Relaxed structures: Zn0.375Cd0.625Se/Zn0.5Mg0.5Se on Zn0.5Mg0.5Se(001)

Each layer is strained to the substrate's lattice, and an alloy is one quasirandom cell.

Bulk Zn0.375Cd0.625Se, strained in its (001) plane (Zn0.375Cd0.625Se), relaxed in r2SCAN+rVV10:
{"group": "Pm", "cell": {"a": 8.19, "b": 8.19, "c": 12.276, "beta": 90.0}, "sites": [["Cd", "1a", 0.0035, 0, 0.0686], ["Cd", "1a", 0.4913, 0, 0.5568], ["Cd", "1a", 0.4965, 0, 0.0683], ["Cd", "1b", 0.4978, 0.5, 0.068], ["Cd", "2c", 0.2448, 0.256, 0.8066], ["Cd", "2c", 0.7553, 0.2557, 0.3169], ["Cd", "2c", 0.7566, 0.256, 0.8072], ["Se", "1a", 0.2342, 0, 0.4269], ["Se", "1a", 0.2501, 0, 0.9329], ["Se", "1a", 0.7501, 0, 0.9369], ["Se", "1a", 0.7625, 0, 0.4436], ["Se", "1b", 0.2366, 0.5, 0.9445], ["Se", "1b", 0.2488, 0.5, 0.4374], ["Se", "1b", 0.7488, 0.5, 0.4538], ["Se", "1b", 0.7655, 0.5, 0.9487], ["Se", "2c", 0.0021, 0.25, 0.6674], ["Se", "2c", 0.0136, 0.2641, 0.1908], ["Se", "2c", 0.4866, 0.25, 0.2018], ["Se", "2c", 0.4994, 0.2643, 0.6784], ["Zn", "1a", 0.0051, 0, 0.5562], ["Zn", "1b", 0.0046, 0.5, 0.5566], ["Zn", "1b", 0.0052, 0.5, 0.0686], ["Zn", "1b", 0.4931, 0.5, 0.5572], ["Zn", "2c", 0.2447, 0.2548, 0.3183]]}

A superlattice of the two layers (15 Cd, 12 Mg, 48 Se and 21 Zn atoms), relaxed in r2SCAN:
96
Lattice="8.1897 0 0 0 8.1897 0 0 0 35.7839" pbc="T T T"
Cd 4.089 0.048 0.847
Zn 0.017 0.073 0.815
Cd 4.086 4.034 0.819
Cd 0.011 4.054 0.83
Se 1.927 0.132 2.341
Se 6.271 0.12 2.32
Se 2.052 3.976 2.478
Se 6.14 3.979 2.459
Zn 2.01 2.011 3.92
Zn 6.184 2.007 3.901
Cd 2 6.19 3.874
Cd 6.192 6.187 3.869
Se 4.101 1.917 5.243
Se 8.186 2.04 5.373
Se 4.097 6.244 5.43
Se -0.001 6.133 5.559
Zn -0.001 0.034 6.831
Zn 4.097 0.034 6.825
Cd 4.096 4.027 6.835
Zn 8.188 4.043 6.843
Se 2.049 0.017 8.194
Se 6.142 0.017 8.197
Se 1.93 4.088 8.331
Se 6.26 4.089 8.333
Cd 1.997 2.003 9.912
Cd 6.191 2.003 9.912
Cd 1.998 6.197 9.914
Cd 6.191 6.197 9.914
Se 4.095 2.05 11.466
Se 4.095 6.137 11.505
Se 8.189 1.929 11.611
Se 8.188 6.279 11.653
Cd 4.096 0.021 13.122
Cd 4.097 4.069 13.133
Cd 8.186 4.083 13.108
Zn 8.187 0.038 13.151
Se 1.946 0.101 14.638
Se 6.242 0.103 14.647
Se 2.036 3.997 14.758
Se 6.153 3.994 14.768
Zn 2.019 2.012 16.184
Zn 6.171 2.012 16.2
Cd 2.013 6.183 16.204
Cd 6.176 6.183 16.209
Se 4.085 2.023 17.543
Se 0.011 1.98 17.632
Se 4.093 6.143 17.798
Se 0.002 6.193 17.887
Zn 0.015 0.06 19.195
Mg 4.081 0.062 19.179
Mg 0.009 4.018 19.202
Mg 4.08 4.019 19.166
Se 6.201 0.077 20.61
Se 1.986 0.025 20.661
Se 6.131 4.018 20.675
Se 2.052 4.072 20.722
Zn 2.024 2.026 22.092
Zn 6.166 2.022 22.088
Zn 2.021 6.165 22.06
Mg 6.163 6.163 22.062
Se 4.093 1.988 23.428
Se 0.002 2.048 23.496
Se 0.063 6.139 23.539
Se 4.029 6.203 23.469
Zn 0.024 0.019 24.888
Zn 4.068 0.02 24.877
Zn 0.025 4.075 24.902
Mg 4.068 4.079 24.891
Se 6.139 8.187 26.227
Se 2.048 0.058 26.3
Se 6.198 4.098 26.297
Se 1.986 4.036 26.372
Zn 2.023 2.021 27.777
Mg 6.162 2.024 27.769
Mg 2.025 6.165 27.792
Mg 6.164 6.165 27.779
Se 4.034 2.057 29.196
Se 0.06 1.984 29.26
Se 4.096 6.129 29.262
Se 8.188 6.201 29.327
Zn 0.027 0.02 30.744
Mg 4.068 0.018 30.719
Mg 0.024 4.075 30.742
Mg 4.065 4.074 30.767
Se 6.195 0.048 32.138
Se 6.158 4.049 32.227
Se 1.993 8.176 32.222
Se 2.024 4.112 32.312
Zn 2.014 2.019 33.617
Zn 6.177 2.017 33.594
Mg 6.186 6.171 33.649
Zn 2.012 6.174 33.681
Se 4.101 2.028 34.907
Se 8.185 1.954 35.024
Se 4.05 6.147 35.041
Se 0.054 6.26 35.169
